Relaxed structures from a DFT study of the aqueous equilibrium [Cu(H2O)4]⁺ + CH5N ⇌ [Cu(CH5N)(H2O)3]⁺ + H2O; ligand, in any protonation state: methylamine

They can include metastable forms and fragments. Learned potentials proposed many of the starting structures.

A dissolved species (1 C, 1 Cu, 7 H, 1 N and 1 O atoms, charge +1, singlet), relaxed in B3LYP-D4 in a continuum of water:
11
pbc="F F F"
Cu -0.337 0.7 -0.711
C 0.434 -1.312 1.246
N 0.949 -0.233 0.365
H -0.301 -0.893 1.945
H -0.058 -2.08 0.634
H 1.253 -1.775 1.817
H 1.663 -0.622 -0.261
H 1.448 0.458 0.934
O -1.671 1.598 -1.766
H -1.488 1.656 -2.72
H -1.892 2.502 -1.483

A dissolved species (1 C, 1 Cu, 9 H, 1 N and 2 O atoms, charge +1, singlet), relaxed in B3LYP-D4 in a continuum of water:
14
pbc="F F F"
Cu 0.535 0.831 -0.027
C -1.754 -0.829 0.711
N -1.305 0.575 0.564
H -1.119 -1.34 1.448
H -1.656 -1.348 -0.252
H -2.803 -0.883 1.042
H -1.925 1.06 -0.092
H -1.433 1.065 1.454
O 1.381 -1.274 -0.514
O 2.295 1.629 -0.454
H 0.68 -1.902 -0.75
H 1.988 -1.286 -1.272
H 2.297 2.556 -0.743
H 2.818 1.145 -1.116

A dissolved species (1 C, 1 Cu, 11 H, 1 N and 3 O atoms, charge +1, singlet), relaxed in B3LYP-D4 in a continuum of water:
17
pbc="F F F"
Cu 0.182 0.603 0.607
C -0.011 -0.134 -2.223
N 0.05 1.036 -1.319
H -0.868 -0.765 -1.949
H 0.905 -0.73 -2.115
H -0.115 0.17 -3.278
H -0.784 1.613 -1.459
H 0.833 1.633 -1.593
O -1.834 -0.499 1.221
O 1.191 -1.534 0.733
O 0.592 0.95 2.575
H -0.153 0.717 3.154
H 1.549 -1.788 -0.132
H -2.577 -0.186 0.682
H 1.964 -1.521 1.32
H -1.736 -1.432 0.974
H 0.812 1.867 2.802

A dissolved species with 12 outer waters (1 C, 1 Cu, 33 H, 1 N and 14 O atoms, charge +1, singlet), relaxed in B3LYP-D4 in a continuum of water:
50
pbc="F F F"
Cu -0.197 0.469 0.325
C -1.458 -1.748 1.774
N -0.686 -0.499 1.94
H -0.881 -2.465 1.177
H -2.397 -1.535 1.247
H -1.695 -2.207 2.748
H -1.221 0.147 2.532
H 0.184 -0.706 2.439
O -0.782 -1.071 -1.438
O 0.428 1.827 -0.946
H -1.769 -0.984 -1.435
H -0.446 -0.611 -2.23
H 1.275 2.248 -0.613
H 0.633 1.411 -1.826
O 1.123 -5.289 -0.767
H 0.389 -5.654 -0.248
H 0.943 -5.577 -1.676
O 2.664 2.739 0.124
H 3.137 1.864 0.19
H 3.232 3.3 -0.426
O -2.619 1.593 2.93
H -2.086 2.407 2.747
H -3.227 1.835 3.644
O -1.162 3.77 2.137
H -1.334 3.743 1.166
H -0.207 3.629 2.224
O -3.583 1.521 0.292
H -2.991 2.215 -0.072
H -3.325 1.459 1.24
O 2.314 -1.497 1.813
H 2.878 -2.159 2.239
H 1.93 -1.952 1.023
O -3.461 -0.747 -1.194
H -3.955 -0.557 -2.006
H -3.522 0.083 -0.651
O 0.911 0.396 -3.154
H 1.725 -0.115 -2.913
H 1.055 0.744 -4.047
O 1.332 -2.548 -0.531
H 1.224 -3.523 -0.629
H 0.478 -2.14 -0.804
O -1.735 3.455 -0.553
H -0.941 2.957 -0.86
H -1.866 4.182 -1.18
O 2.958 -1.039 -2.08
H 2.428 -1.709 -1.572
H 3.589 -1.545 -2.615
O 3.795 0.292 0.249
H 3.608 -0.128 -0.62
H 3.314 -0.285 0.889

A dissolved species with 12 outer waters (1 C, 1 Cu, 35 H, 1 N and 15 O atoms, charge +1, singlet), relaxed in B3LYP-D4 in a continuum of water:
53
pbc="F F F"
Cu 0.386 -0.493 -1.463
C -1.03 0.715 -3.767
N 0.042 0.948 -2.776
H -1.972 0.505 -3.244
H -0.781 -0.155 -4.389
H -1.178 1.59 -4.422
H -0.195 1.787 -2.232
H 0.908 1.175 -3.269
O -1.932 -1.138 -0.888
O 1.044 -2.265 -0.745
O 0.904 0.631 0.521
H 0.561 0.153 1.311
H 0.902 -2.974 -1.429
H -2.35 -0.28 -0.64
H 2.007 -2.279 -0.486
H -1.774 -1.637 -0.062
H 0.579 1.547 0.659
O -2.006 -2.75 -3.075
H -2.792 -3.314 -3.017
H -2.064 -2.142 -2.296
O -0.243 -0.52 2.787
H -0.519 -1.35 2.333
H -0.998 0.109 2.719
O -0.069 3.119 1.445
H -0.774 2.646 1.939
H 0.718 3.148 2.044
O 3.625 -2.165 -0.01
H 3.708 -1.211 0.249
H 3.799 -2.667 0.801
O -2.925 1.329 -0.212
H -2.348 2.035 -0.604
H -3.833 1.552 -0.466
O -2.115 1.468 2.402
H -2.826 1.703 3.017
H -2.535 1.403 1.508
O -0.828 -2.656 1.194
H -0.983 -3.582 1.43
H -0.069 -2.65 0.558
O 0.381 -4.014 -2.668
H 0.222 -4.917 -2.355
H -0.519 -3.636 -2.844
O 2.167 2.985 3.011
H 2.178 3.523 3.816
H 2.189 2.045 3.325
O -1.111 3.173 -1.078
H -1.422 4.052 -1.34
H -0.65 3.297 -0.215
O 2.169 0.347 3.783
H 1.319 -0.017 3.439
H 2.856 -0.114 3.279
O 3.607 0.504 0.505
H 3.95 0.824 1.353
H 2.622 0.61 0.564
